Relaxed surfaces of Co4Rh2O9 (P-3c1)

Miller indices refer to the conventional cell with roughly a = 4.9 Å, c = 13.3 Å. A slab's termination, or an adsorbate's site, needn't be the most stable one. Unless it was free, the lattice is the bulk crystal's, which may come from another functional.

A (0001) slab (8 Co, 18 O and 4 Rh atoms), relaxed in r2SCAN:
30
Lattice="4.8913 0 0 -2.4456 4.236 0 0 0 27.1945" pbc="T T F"
Co 0 2.824 7.611
O 1.723 0.117 8.053
O 3.929 1.434 8.053
O 1.685 2.686 8.053
Rh 0 0 8.997
Co 2.446 1.412 9.249
O 3.32 0.015 10.294
O 0.799 1.353 10.294
O 3.218 2.868 10.294
Co 0 2.824 11.222
Rh 0 0 11.64
O -0.755 1.602 12.537
O 1.436 2.782 12.537
O -0.681 4.089 12.537
Co 2.446 1.412 13.409
Co 0 2.824 13.785
O 3.127 0.147 14.657
O 1.01 1.454 14.657
O 3.2 2.634 14.657
Rh 0 0 15.554
Co 2.446 1.412 15.972
O -0.772 1.368 16.901
O 1.647 2.883 16.901
O -0.875 4.221 16.901
Co 0 2.824 17.946
Rh 0 0 18.197
O 0.76 1.55 19.142
O -1.483 2.802 19.142
O 0.723 4.119 19.142
Co 2.446 1.412 19.584

A (01-12) slab (24 Co, 54 O and 12 Rh atoms), relaxed in r2SCAN:
90
Lattice="4.8913 0 0 0 15.7063 0 0 0 23.7406" pbc="T T F"
O 1.664 4.337 7.203
O 0.782 12.19 7.203
O 0.755 1.769 7.32
O 0.656 7.077 7.256
O 1.69 9.622 7.32
O 1.79 14.93 7.256
Rh 2.371 6.195 7.573
Rh 0.075 14.048 7.573
Co 2.373 0.933 7.698
Co 0.11 3.497 7.705
Co 0.072 8.786 7.698
Co 2.336 11.35 7.705
O 3.455 2.392 8.268
O 4.017 5.055 8.252
O 3.441 7.752 8.295
O 3.882 10.246 8.268
O 3.32 12.908 8.252
O 3.896 15.605 8.295
Co 4.89 1.36 8.996
Rh 2.47 3.943 9.012
Co 4.873 6.619 8.965
Co 2.447 9.213 8.996
Rh 4.867 11.796 9.012
Co 2.464 14.472 8.965
O 1.672 0.505 9.339
O 0.774 8.358 9.339
O 0.708 3.081 9.419
O 1.674 5.79 9.399
O 1.737 10.935 9.419
O 0.772 13.643 9.399
O 4.115 6.624 10.737
O 3.222 14.477 10.737
O 4.207 1.467 10.795
O 3.13 9.32 10.795
O 3.223 4.047 10.859
O 4.114 11.9 10.859
Rh 2.448 0.629 11.155
Co 4.886 3.204 11.185
Co 2.465 5.811 11.172
Rh 4.889 8.483 11.155
Co 2.451 11.057 11.185
Co 4.872 13.664 11.172
O 1.008 4.68 11.839
O 1.438 12.534 11.839
O 1.438 2.174 11.901
O 1.563 7.354 11.87
O 1.008 10.027 11.901
O 0.882 15.207 11.87
Co 4.872 1.044 12.568
Co 2.451 3.651 12.556
Rh 4.889 6.225 12.586
Co 2.465 8.897 12.568
Co 4.886 11.504 12.556
Rh 2.448 14.078 12.586
O 4.114 2.808 12.882
O 3.13 5.388 12.945
O 3.223 10.661 12.882
O 4.207 13.241 12.945
O 3.222 0.23 13.003
O 4.115 8.083 13.003
O 0.772 1.065 14.342
O 1.737 3.773 14.321
O 1.674 8.918 14.342
O 0.708 11.626 14.321
O 0.774 6.349 14.402
O 1.672 14.202 14.402
Rh 4.867 2.912 14.729
Co 2.447 5.495 14.744
Rh 2.47 10.765 14.729
Co 4.89 13.348 14.744
Co 2.464 0.236 14.776
Co 4.873 8.089 14.776
O 3.441 6.956 15.446
O 3.896 14.809 15.446
O 3.32 1.8 15.488
O 3.882 4.462 15.473
O 4.017 9.653 15.488
O 3.455 12.315 15.473
Co 2.336 3.357 16.036
Co 0.072 5.922 16.043
Co 0.11 11.21 16.036
Co 2.373 13.775 16.043
Rh 0.075 0.66 16.167
Rh 2.371 8.513 16.167
O 1.69 5.086 16.421
O 0.755 12.939 16.421
O 0.782 2.518 16.537
O 0.656 7.631 16.484
O 1.664 10.371 16.537
O 1.79 15.484 16.484

A (10-12) slab (24 Co, 54 O and 12 Rh atoms), relaxed in r2SCAN:
90
Lattice="4.8913 0 0 0 15.7063 0 0 0 26.3481" pbc="T T F"
O 3.826 7.23 7.318
O 3.511 15.083 7.318
Co 0.048 0.056 8.064
Co 2.398 7.909 8.064
O 1.669 6.274 8.309
O 0.777 14.128 8.309
O 1.583 1.079 8.461
O 0.863 8.932 8.461
Rh 0.023 7.157 8.875
Rh 2.423 15.01 8.875
Co 2.373 4.892 9.233
Co 0.072 12.745 9.233
O 3.211 3.286 9.501
O 4.126 11.139 9.501
O 4.013 0.432 9.618
O 3.324 8.285 9.618
O 4.091 5.567 9.757
O 3.246 13.42 9.757
Rh 2.424 1.636 10.217
Co 4.801 3.858 10.173
Rh 0.022 9.489 10.217
Co 2.536 11.711 10.173
O 0.816 7.615 10.75
O 1.63 15.468 10.75
O 1.404 4.894 10.752
O 1.042 12.747 10.752
O 0.663 2.293 10.911
O 1.782 10.146 10.911
Co 4.875 0.525 11.301
Co 2.462 8.378 11.301
Co 0.005 6.056 11.496
Co 2.44 13.909 11.496
O 4.217 4.268 11.908
O 3.119 12.121 11.908
O 3.433 1.629 12.011
O 3.223 6.791 12.045
O 3.904 9.482 12.011
O 4.114 14.644 12.045
Rh 2.441 4.932 12.462
Rh 0.004 12.785 12.462
Co 4.889 2.669 12.695
Co 2.448 10.522 12.695
O 0.754 0.974 13.028
O 1.692 8.827 13.028
O 0.896 6.067 13.174
O 1.549 13.921 13.174
O 1.692 3.308 13.32
O 0.754 11.161 13.32
Co 2.448 1.613 13.653
Co 4.889 9.466 13.653
Rh 2.441 7.203 13.886
Rh 0.004 15.056 13.886
O 3.904 2.653 14.337
O 3.223 5.344 14.303
O 3.433 10.506 14.337
O 4.114 13.197 14.303
O 3.119 0.014 14.44
O 4.217 7.867 14.44
Co 0.005 6.079 14.852
Co 2.44 13.932 14.852
Co 2.462 3.757 15.048
Co 4.875 11.61 15.048
O 1.782 1.989 15.437
O 0.663 9.842 15.437
O 0.816 4.52 15.598
O 1.404 7.241 15.596
O 1.63 12.373 15.598
O 1.042 15.094 15.596
Rh 0.022 2.646 16.131
Rh 2.424 10.499 16.131
Co 2.536 0.424 16.175
Co 4.801 8.277 16.175
O 4.091 6.568 16.591
O 3.246 14.421 16.591
O 3.324 3.85 16.73
O 4.013 11.703 16.73
O 4.126 0.996 16.847
O 3.211 8.849 16.847
Co 2.373 7.243 17.115
Co 0.072 15.096 17.115
Rh 0.023 4.978 17.474
Rh 2.423 12.831 17.474
O 0.863 3.203 17.887
O 1.583 11.056 17.887
O 1.669 5.86 18.039
O 0.777 13.714 18.039
Co 2.398 4.226 18.284
Co 0.048 12.079 18.284
O 3.826 4.905 19.03
O 3.511 12.758 19.03

A (10-14) slab (32 Co, 72 O and 16 Rh atoms), relaxed in r2SCAN:
120
Lattice="4.8913 0 0 0 21.4944 0 0 0 24.8838" pbc="T T F"
O 1.517 9.27 7.289
O 3.394 20.015 7.299
O 1.578 1.974 7.356
O 4.073 0.963 8.039
O 4.259 8.113 7.987
O 0.645 18.862 7.983
O 0.776 4.665 8.086
O 0.834 11.723 8.068
O 4.117 15.397 8.093
Rh 0.088 2.753 8.198
Co 0.174 9.95 8.217
Co 4.735 20.71 8.223
Rh 4.806 13.509 8.279
Co 4.887 6.427 8.368
Co 0.005 17.181 8.372
Rh 2.52 8.618 8.734
Rh 2.384 19.373 8.736
Co 2.472 1.47 8.799
Co 2.374 5.003 8.866
Co 2.448 12.192 8.858
Co 2.515 15.759 8.855
O 1.726 6.783 9.024
O 3.295 10.48 8.984
O 1.804 14.009 8.988
O 3.168 17.533 9.021
O 1.616 21.235 8.996
O 3.144 3.278 9.055
O 3.892 5.822 9.759
O 0.998 16.567 9.757
O 0.986 2.239 9.888
O 0.922 9.416 9.854
O 3.875 12.952 9.882
O 3.979 20.17 9.851
O 3.223 1.326 10.637
O 1.803 4.834 10.629
O 3.089 15.575 10.622
O 3.277 8.377 10.675
O 1.675 12.072 10.654
O 1.619 19.123 10.67
Co 2.459 3.051 10.832
Co 2.484 6.655 10.841
Co 2.427 13.804 10.831
Co 2.406 17.404 10.841
Rh 2.466 10.255 10.88
Rh 2.431 21.009 10.877
Co 4.884 1.725 11.427
Rh 0.023 5.273 11.384
Co 4.884 12.465 11.427
Rh 4.865 16.023 11.382
Co 4.875 19.652 11.448
Co 0.022 8.899 11.451
O 4.142 3.454 11.647
O 0.804 7.16 11.614
O 0.737 14.201 11.633
O 4.088 17.91 11.611
O 4.227 10.698 11.692
O 0.667 21.45 11.687
O 1.461 2.523 12.374
O 3.369 6.103 12.444
O 3.421 13.276 12.374
O 1.522 16.851 12.44
O 1.47 9.678 12.51
O 3.43 20.431 12.51
O 4.225 1.504 13.197
O 0.664 12.256 13.191
O 0.749 19.5 13.237
O 0.803 5.044 13.273
O 4.155 8.752 13.251
O 4.087 15.794 13.27
Co 0.016 3.302 13.436
Co 4.869 14.055 13.432
Rh 0.026 6.931 13.502
Co 0.007 10.489 13.457
Rh 4.869 17.681 13.499
Co 0.008 21.229 13.456
Rh 2.461 1.944 14.007
Co 2.485 5.55 14.043
Rh 2.425 12.699 14.004
Co 2.407 16.299 14.042
Co 2.464 9.15 14.052
Co 2.433 19.903 14.052
O 1.668 0.134 14.247
O 3.273 3.831 14.214
O 3.216 10.882 14.23
O 1.615 14.576 14.208
O 1.802 7.378 14.262
O 3.089 18.12 14.255
O 0.912 2.783 15.033
O 1.016 10.001 15.001
O 3.97 13.537 15.029
O 3.905 20.714 14.996
O 3.893 6.386 15.127
O 0.999 17.132 15.124
O 1.747 19.675 15.829
O 3.275 1.719 15.888
O 1.723 5.42 15.862
O 3.087 8.944 15.896
O 1.596 12.474 15.899
O 3.165 16.17 15.86
Co 2.376 7.195 16.029
Co 2.444 10.762 16.026
Co 2.518 17.95 16.018
Rh 2.507 3.581 16.148
Rh 2.372 14.335 16.149
Co 2.419 21.484 16.085
Co 4.886 5.772 16.512
Co 0.004 16.527 16.516
Rh 0.085 9.444 16.605
Co 0.156 2.243 16.66
Co 4.717 13.003 16.667
Rh 4.803 20.201 16.686
O 0.819 0.496 16.845
O 0.774 7.556 16.791
O 4.057 11.231 16.816
O 4.116 18.288 16.798
O 4.247 4.091 16.901
O 0.632 14.841 16.896
O 3.313 20.979 17.528
O 1.497 2.939 17.585
O 3.374 13.683 17.595
